Relaxed crystal structures

YSc2O4 (Pmc21), no spin, relaxed in r2SCAN:
{"group": "Pmc2_1", "cell": {"a": 3.158, "b": 11.162, "c": 9.238}, "sites": [["Y", "2a", 0, 0.0976, 0], ["Y", "2b", 0.5, 0.3969, 0.4961], ["Sc", "2a", 0, 0.1522, 0.3412], ["Sc", "2a", 0, 0.3536, 0.8179], ["Sc", "2b", 0.5, 0.1354, 0.6624], ["Sc", "2b", 0.5, 0.3633, 0.1656], ["O", "2a", 0, 0.0278, 0.7287], ["O", "2a", 0, 0.2638, 0.6079], ["O", "2a", 0, 0.3486, 0.3207], ["O", "2a", 0, 0.4332, 0.022], ["O", "2b", 0.5, 0.0481, 0.4636], ["O", "2b", 0.5, 0.1767, 0.166], ["O", "2b", 0.5, 0.2241, 0.8734], ["O", "2b", 0.5, 0.4536, 0.7418]]}
